Relaxed structures from a DFT study of SiF3N(CH3)2 adsorbed on Si-terminated C49-TiSi2(021) (axes a < c < b)

They can include metastable forms and reference structures, such as a clean host or a free molecule. Learned potentials proposed many of the starting structures, and made any amorphous part.

A slab (C2F3H6NSi61Ti30), relaxed in rev-vdW-DF2 with the first 50 atoms held:
103
Lattice="11.7086 0 0 -1.6479 11.592 0 0 0 27.5" pbc="T T F"
Si 1.822 2.099 6
Si 10.859 4.418 6
Si 8.188 6.736 6
Si 5.517 9.055 6
Si 2.845 11.373 6
Si 8.806 2.053 6.371
Si 6.135 4.371 6.371
Si 3.464 6.689 6.371
Si 0.793 9.008 6.371
Si 9.83 11.326 6.371
Ti 7.108 0.096 7.026
Ti 4.437 2.414 7.026
Ti 1.766 4.732 7.026
Ti -0.906 7.051 7.026
Ti 8.132 9.369 7.026
Ti 11.299 2.226 7.299
Ti 8.627 4.544 7.299
Ti 5.956 6.863 7.299
Ti 3.285 9.181 7.299
Ti 0.614 11.499 7.299
Si 9.6 0.269 7.954
Si 6.929 2.587 7.954
Si 4.258 4.906 7.954
Si 1.586 7.224 7.954
Si -1.085 9.543 7.954
Si 4.876 0.222 8.325
Si 2.205 2.541 8.325
Si -0.466 4.859 8.325
Si 8.571 7.177 8.325
Si 5.9 9.496 8.325
Si 0.732 0.844 9.162
Si 9.77 3.162 9.162
Si 7.098 5.481 9.162
Si 4.427 7.799 9.162
Si 1.756 10.117 9.162
Si 7.717 0.797 9.533
Si 5.045 3.115 9.533
Si 2.374 5.434 9.533
Si -0.297 7.752 9.533
Si 8.74 10.07 9.533
Ti 3.347 1.158 10.188
Ti 0.676 3.477 10.188
Ti 9.713 5.795 10.188
Ti 7.042 8.114 10.188
Ti 4.371 10.432 10.188
Ti 10.209 0.97 10.46
Ti 7.538 3.289 10.46
Ti 4.866 5.607 10.46
Ti 2.195 7.926 10.46
Ti -0.476 10.244 10.46
Si 5.845 1.336 11.135
Si 3.173 3.656 11.135
Si 0.5 5.975 11.135
Si 9.539 8.294 11.138
Si 6.869 10.611 11.138
Si 1.145 1.319 11.515
Si 10.185 3.64 11.516
Si 7.515 5.961 11.515
Si 4.843 8.28 11.515
Si 2.17 10.596 11.516
Si 8.713 1.944 12.326
Si 6.044 4.266 12.326
Si 3.373 6.584 12.326
Si 0.698 8.9 12.326
Si 9.735 11.217 12.316
Si 3.926 1.821 12.809
Si 1.25 4.143 12.809
Si 10.291 6.462 12.819
Si 7.62 8.78 12.817
Si 4.949 11.098 12.819
Ti 11.25 2.166 13.336
Ti 8.579 4.49 13.338
Ti 5.908 6.807 13.333
Ti 3.238 9.125 13.338
Ti 0.56 11.444 13.337
Ti 6.458 2.048 13.612
Ti 3.788 4.365 13.613
Ti 1.119 6.682 13.612
Ti 10.152 9.018 13.62
Ti 7.498 11.321 13.619
Si 4.79 0.125 14.366
Si 2.124 2.446 14.353
Si -0.55 4.76 14.366
Si 8.488 7.084 14.367
Si 5.818 9.4 14.367
Si 8.882 2.149 14.639
Si 6.214 4.465 14.642
Si 3.546 6.78 14.642
Si 0.877 9.096 14.639
Si 9.911 11.422 14.668
H 2.208 0.637 16.845
H 0.382 2.287 16.836
N 0.179 0.229 17.27
H 10.443 1.786 17.295
H 0.227 10.542 17.315
F 9.624 9.193 17.426
F 7.687 10.94 17.403
C -0.199 1.636 17.51
C -0.032 11.59 17.52
Si 9.16 10.632 17.889
H 1.885 0.243 18.563
H 0.008 1.934 18.553
F 9.129 10.62 19.479

A slab (C2F3H6NSi61Ti30), relaxed in rev-vdW-DF2 with the first 50 atoms held:
103
Lattice="11.7086 0 0 -1.6479 11.592 0 0 0 27.5" pbc="T T F"
Si 1.822 2.099 6
Si 10.859 4.418 6
Si 8.188 6.736 6
Si 5.517 9.055 6
Si 2.845 11.373 6
Si 8.806 2.053 6.371
Si 6.135 4.371 6.371
Si 3.464 6.689 6.371
Si 0.793 9.008 6.371
Si 9.83 11.326 6.371
Ti 7.108 0.096 7.026
Ti 4.437 2.414 7.026
Ti 1.766 4.732 7.026
Ti -0.906 7.051 7.026
Ti 8.132 9.369 7.026
Ti 11.299 2.226 7.299
Ti 8.627 4.544 7.299
Ti 5.956 6.863 7.299
Ti 3.285 9.181 7.299
Ti 0.614 11.499 7.299
Si 9.6 0.269 7.954
Si 6.929 2.587 7.954
Si 4.258 4.906 7.954
Si 1.586 7.224 7.954
Si -1.085 9.543 7.954
Si 4.876 0.222 8.325
Si 2.205 2.541 8.325
Si -0.466 4.859 8.325
Si 8.571 7.177 8.325
Si 5.9 9.496 8.325
Si 0.732 0.844 9.162
Si 9.77 3.162 9.162
Si 7.098 5.481 9.162
Si 4.427 7.799 9.162
Si 1.756 10.117 9.162
Si 7.717 0.797 9.533
Si 5.045 3.115 9.533
Si 2.374 5.434 9.533
Si -0.297 7.752 9.533
Si 8.74 10.07 9.533
Ti 3.347 1.158 10.188
Ti 0.676 3.477 10.188
Ti 9.713 5.795 10.188
Ti 7.042 8.114 10.188
Ti 4.371 10.432 10.188
Ti 10.209 0.97 10.46
Ti 7.538 3.289 10.46
Ti 4.866 5.607 10.46
Ti 2.195 7.926 10.46
Ti -0.476 10.244 10.46
Si 5.844 1.338 11.134
Si 3.174 3.656 11.134
Si 0.501 5.973 11.135
Si 9.538 8.292 11.136
Si 6.867 10.611 11.135
Si 1.148 1.323 11.515
Si 10.184 3.643 11.518
Si 7.514 5.959 11.518
Si 4.845 8.277 11.518
Si 2.171 10.596 11.515
Si 8.714 1.946 12.326
Si 6.044 4.265 12.317
Si 3.372 6.583 12.325
Si 0.701 8.902 12.327
Si 9.738 11.22 12.327
Si 3.925 1.824 12.812
Si 1.254 4.142 12.814
Si 10.291 6.458 12.813
Si 7.616 8.779 12.813
Si 4.948 11.098 12.814
Ti 11.252 2.171 13.338
Ti 8.571 4.489 13.345
Ti 5.909 6.799 13.345
Ti 3.237 9.127 13.338
Ti 0.566 11.444 13.337
Ti 6.458 2.055 13.607
Ti 3.796 4.365 13.607
Ti 1.118 6.684 13.613
Ti 10.154 9.002 13.614
Ti 7.483 11.321 13.613
Si 4.795 0.13 14.366
Si 2.124 2.447 14.365
Si -0.547 4.761 14.369
Si 8.49 7.085 14.361
Si 5.814 9.403 14.368
Si 8.891 2.145 14.639
Si 3.543 6.786 14.639
Si 0.872 9.101 14.642
Si 9.911 11.418 14.642
Si 6.197 4.444 14.659
H 5.952 2.246 16.88
H 4.053 3.848 16.867
N 6.037 4.278 17.443
F 6.557 6.916 17.443
H 7.538 2.779 17.49
F 8.549 5.235 17.465
H 4.305 5.503 17.473
C 6.454 2.881 17.631
C 4.589 4.453 17.619
Si 7.079 5.52 17.979
H 6.182 2.514 18.636
H 4.266 4.126 18.624
F 7.166 5.646 19.562

A slab (C2F3H6NSi61Ti30), relaxed in rev-vdW-DF2 with the first 50 atoms held:
103
Lattice="11.7086 0 0 -1.6479 11.592 0 0 0 27.5" pbc="T T F"
Si 1.822 2.099 6
Si 10.859 4.418 6
Si 8.188 6.736 6
Si 5.517 9.055 6
Si 2.845 11.373 6
Si 8.806 2.053 6.371
Si 6.135 4.371 6.371
Si 3.464 6.689 6.371
Si 0.793 9.008 6.371
Si 9.83 11.326 6.371
Ti 7.108 0.096 7.026
Ti 4.437 2.414 7.026
Ti 1.766 4.732 7.026
Ti -0.906 7.051 7.026
Ti 8.132 9.369 7.026
Ti 11.299 2.226 7.299
Ti 8.627 4.544 7.299
Ti 5.956 6.863 7.299
Ti 3.285 9.181 7.299
Ti 0.614 11.499 7.299
Si 9.6 0.269 7.954
Si 6.929 2.587 7.954
Si 4.258 4.906 7.954
Si 1.586 7.224 7.954
Si -1.085 9.543 7.954
Si 4.876 0.222 8.325
Si 2.205 2.541 8.325
Si -0.466 4.859 8.325
Si 8.571 7.177 8.325
Si 5.9 9.496 8.325
Si 0.732 0.844 9.162
Si 9.77 3.162 9.162
Si 7.098 5.481 9.162
Si 4.427 7.799 9.162
Si 1.756 10.117 9.162
Si 7.717 0.797 9.533
Si 5.045 3.115 9.533
Si 2.374 5.434 9.533
Si -0.297 7.752 9.533
Si 8.74 10.07 9.533
Ti 3.347 1.158 10.188
Ti 0.676 3.477 10.188
Ti 9.713 5.795 10.188
Ti 7.042 8.114 10.188
Ti 4.371 10.432 10.188
Ti 10.209 0.97 10.46
Ti 7.538 3.289 10.46
Ti 4.866 5.607 10.46
Ti 2.195 7.926 10.46
Ti -0.476 10.244 10.46
Si 5.845 1.337 11.135
Si 3.173 3.655 11.134
Si 0.5 5.973 11.136
Si 9.539 8.292 11.136
Si 6.866 10.612 11.136
Si 1.149 1.323 11.515
Si 10.187 3.643 11.516
Si 7.515 5.962 11.516
Si 4.844 8.279 11.516
Si 2.172 10.597 11.516
Si 8.716 1.948 12.325
Si 6.045 4.267 12.325
Si 3.373 6.585 12.327
Si 0.702 8.903 12.327
Si 9.739 11.221 12.329
Si 3.928 1.825 12.809
Si 1.259 4.144 12.809
Si 10.291 6.464 12.815
Si 7.62 8.783 12.809
Si 4.949 11.099 12.815
Ti 11.252 2.174 13.337
Ti 8.58 4.491 13.336
Ti 5.909 6.808 13.338
Ti 3.238 9.127 13.339
Ti 0.567 11.445 13.339
Ti 6.461 2.05 13.614
Ti 3.793 4.367 13.611
Ti 1.118 6.684 13.613
Ti 10.155 9.004 13.615
Ti 7.485 11.323 13.614
Si 4.792 0.13 14.367
Si 2.126 2.444 14.359
Si -0.546 4.757 14.359
Si 8.482 7.087 14.362
Si 5.82 9.401 14.366
Si 8.884 2.147 14.64
Si 6.217 4.463 14.643
Si 3.544 6.782 14.643
Si 0.873 9.098 14.644
Si 9.912 11.42 14.646
H 0.239 2.38 16.905
H 1.679 4.414 16.905
F 8.788 4.571 17.34
F 10.29 6.69 17.531
H 1.052 5.917 17.621
H 10.362 2.446 17.716
N -0.271 4.269 17.691
C 1.08 4.825 17.736
C -0.311 2.812 17.761
Si 10.075 5.201 18.035
H 0.154 2.438 18.692
H 1.588 4.579 18.686
F 9.694 5.311 19.577

A slab (C2F3H6NSi61Ti30), relaxed in rev-vdW-DF2 with the first 50 atoms held:
103
Lattice="11.7086 0 0 -1.6479 11.592 0 0 0 27.5" pbc="T T F"
Si 1.822 2.099 6
Si 10.859 4.418 6
Si 8.188 6.736 6
Si 5.517 9.055 6
Si 2.845 11.373 6
Si 8.806 2.053 6.371
Si 6.135 4.371 6.371
Si 3.464 6.689 6.371
Si 0.793 9.008 6.371
Si 9.83 11.326 6.371
Ti 7.108 0.096 7.026
Ti 4.437 2.414 7.026
Ti 1.766 4.732 7.026
Ti -0.906 7.051 7.026
Ti 8.132 9.369 7.026
Ti 11.299 2.226 7.299
Ti 8.627 4.544 7.299
Ti 5.956 6.863 7.299
Ti 3.285 9.181 7.299
Ti 0.614 11.499 7.299
Si 9.6 0.269 7.954
Si 6.929 2.587 7.954
Si 4.258 4.906 7.954
Si 1.586 7.224 7.954
Si -1.085 9.543 7.954
Si 4.876 0.222 8.325
Si 2.205 2.541 8.325
Si -0.466 4.859 8.325
Si 8.571 7.177 8.325
Si 5.9 9.496 8.325
Si 0.732 0.844 9.162
Si 9.77 3.162 9.162
Si 7.098 5.481 9.162
Si 4.427 7.799 9.162
Si 1.756 10.117 9.162
Si 7.717 0.797 9.533
Si 5.045 3.115 9.533
Si 2.374 5.434 9.533
Si -0.297 7.752 9.533
Si 8.74 10.07 9.533
Ti 3.347 1.158 10.188
Ti 0.676 3.477 10.188
Ti 9.713 5.795 10.188
Ti 7.042 8.114 10.188
Ti 4.371 10.432 10.188
Ti 10.209 0.97 10.46
Ti 7.538 3.289 10.46
Ti 4.866 5.607 10.46
Ti 2.195 7.926 10.46
Ti -0.476 10.244 10.46
Si 5.844 1.338 11.134
Si 3.174 3.656 11.134
Si 0.501 5.973 11.135
Si 9.538 8.292 11.136
Si 6.867 10.611 11.135
Si 1.148 1.323 11.515
Si 10.184 3.643 11.518
Si 7.514 5.959 11.518
Si 4.845 8.277 11.518
Si 2.172 10.596 11.515
Si 8.714 1.946 12.325
Si 6.044 4.266 12.318
Si 3.372 6.583 12.326
Si 0.701 8.902 12.327
Si 9.738 11.22 12.327
Si 3.925 1.824 12.812
Si 1.254 4.142 12.814
Si 10.291 6.458 12.813
Si 7.616 8.779 12.813
Si 4.948 11.098 12.814
Ti 11.252 2.171 13.338
Ti 8.572 4.489 13.344
Ti 5.909 6.799 13.345
Ti 3.237 9.127 13.338
Ti 0.566 11.444 13.337
Ti 6.459 2.054 13.607
Ti 3.796 4.365 13.607
Ti 1.118 6.684 13.613
Ti 10.154 9.002 13.614
Ti 7.483 11.321 13.613
Si 4.795 0.13 14.366
Si 2.125 2.447 14.365
Si -0.547 4.761 14.369
Si 8.49 7.085 14.361
Si 5.814 9.403 14.368
Si 8.891 2.144 14.639
Si 3.543 6.786 14.64
Si 0.872 9.101 14.642
Si 9.911 11.418 14.642
Si 6.198 4.443 14.659
H 6.01 2.239 16.887
H 4.077 3.8 16.868
N 6.051 4.273 17.445
F 6.52 6.921 17.434
H 7.585 2.808 17.495
F 8.543 5.279 17.472
H 4.293 5.462 17.473
C 6.498 2.886 17.635
C 4.599 4.417 17.62
Si 7.066 5.538 17.979
H 6.234 2.515 18.642
H 4.282 4.085 18.625
F 7.144 5.673 19.561

A slab (C2F3H6NSi61Ti30), relaxed in rev-vdW-DF2 with the first 50 atoms held:
103
Lattice="11.7086 0 0 -1.6479 11.592 0 0 0 27.5" pbc="T T F"
Si 1.822 2.099 6
Si 10.859 4.418 6
Si 8.188 6.736 6
Si 5.517 9.055 6
Si 2.845 11.373 6
Si 8.806 2.053 6.371
Si 6.135 4.371 6.371
Si 3.464 6.689 6.371
Si 0.793 9.008 6.371
Si 9.83 11.326 6.371
Ti 7.108 0.096 7.026
Ti 4.437 2.414 7.026
Ti 1.766 4.732 7.026
Ti -0.906 7.051 7.026
Ti 8.132 9.369 7.026
Ti 11.299 2.226 7.299
Ti 8.627 4.544 7.299
Ti 5.956 6.863 7.299
Ti 3.285 9.181 7.299
Ti 0.614 11.499 7.299
Si 9.6 0.269 7.954
Si 6.929 2.587 7.954
Si 4.258 4.906 7.954
Si 1.586 7.224 7.954
Si -1.085 9.543 7.954
Si 4.876 0.222 8.325
Si 2.205 2.541 8.325
Si -0.466 4.859 8.325
Si 8.571 7.177 8.325
Si 5.9 9.496 8.325
Si 0.732 0.844 9.162
Si 9.77 3.162 9.162
Si 7.098 5.481 9.162
Si 4.427 7.799 9.162
Si 1.756 10.117 9.162
Si 7.717 0.797 9.533
Si 5.045 3.115 9.533
Si 2.374 5.434 9.533
Si -0.297 7.752 9.533
Si 8.74 10.07 9.533
Ti 3.347 1.158 10.188
Ti 0.676 3.477 10.188
Ti 9.713 5.795 10.188
Ti 7.042 8.114 10.188
Ti 4.371 10.432 10.188
Ti 10.209 0.97 10.46
Ti 7.538 3.289 10.46
Ti 4.866 5.607 10.46
Ti 2.195 7.926 10.46
Ti -0.476 10.244 10.46
Si 5.843 1.337 11.136
Si 3.174 3.657 11.137
Si 0.503 5.974 11.135
Si 9.538 8.291 11.135
Si 6.867 10.61 11.136
Si 1.148 1.323 11.515
Si 10.185 3.641 11.515
Si 7.513 5.96 11.517
Si 4.841 8.276 11.517
Si 2.171 10.596 11.517
Si 8.716 1.946 12.327
Si 6.042 4.263 12.322
Si 3.372 6.582 12.318
Si 0.698 8.9 12.323
Si 9.738 11.221 12.327
Si 3.924 1.825 12.82
Si 1.255 4.144 12.816
Si 10.292 6.461 12.812
Si 7.616 8.774 12.814
Si 4.946 11.094 12.813
Ti 11.251 2.171 13.336
Ti 8.581 4.489 13.338
Ti 5.901 6.804 13.342
Ti 3.234 9.119 13.338
Ti 0.564 11.446 13.338
Ti 6.462 2.045 13.613
Ti 3.789 4.378 13.618
Ti 1.128 6.686 13.61
Ti 10.15 9.002 13.611
Ti 7.482 11.318 13.614
Si 4.794 0.123 14.367
Si 2.124 2.452 14.371
Si -0.546 4.77 14.369
Si 8.491 7.076 14.366
Si 5.815 9.396 14.365
Si 8.89 2.143 14.643
Si 6.221 4.454 14.635
Si 0.861 9.107 14.634
Si 9.908 11.42 14.643
Si 3.531 6.776 14.665
H 2.824 9.114 16.839
H 1.394 7.102 16.959
F 6.143 6.821 17.342
H 4.534 9.006 17.311
H 2.101 5.546 17.45
N 3.464 7.172 17.366
C 3.525 8.635 17.541
F 4.61 4.746 17.642
C 2.12 6.628 17.638
Si 4.796 6.282 17.974
H 3.25 8.93 18.569
H 1.807 6.827 18.678
F 4.953 6.401 19.552
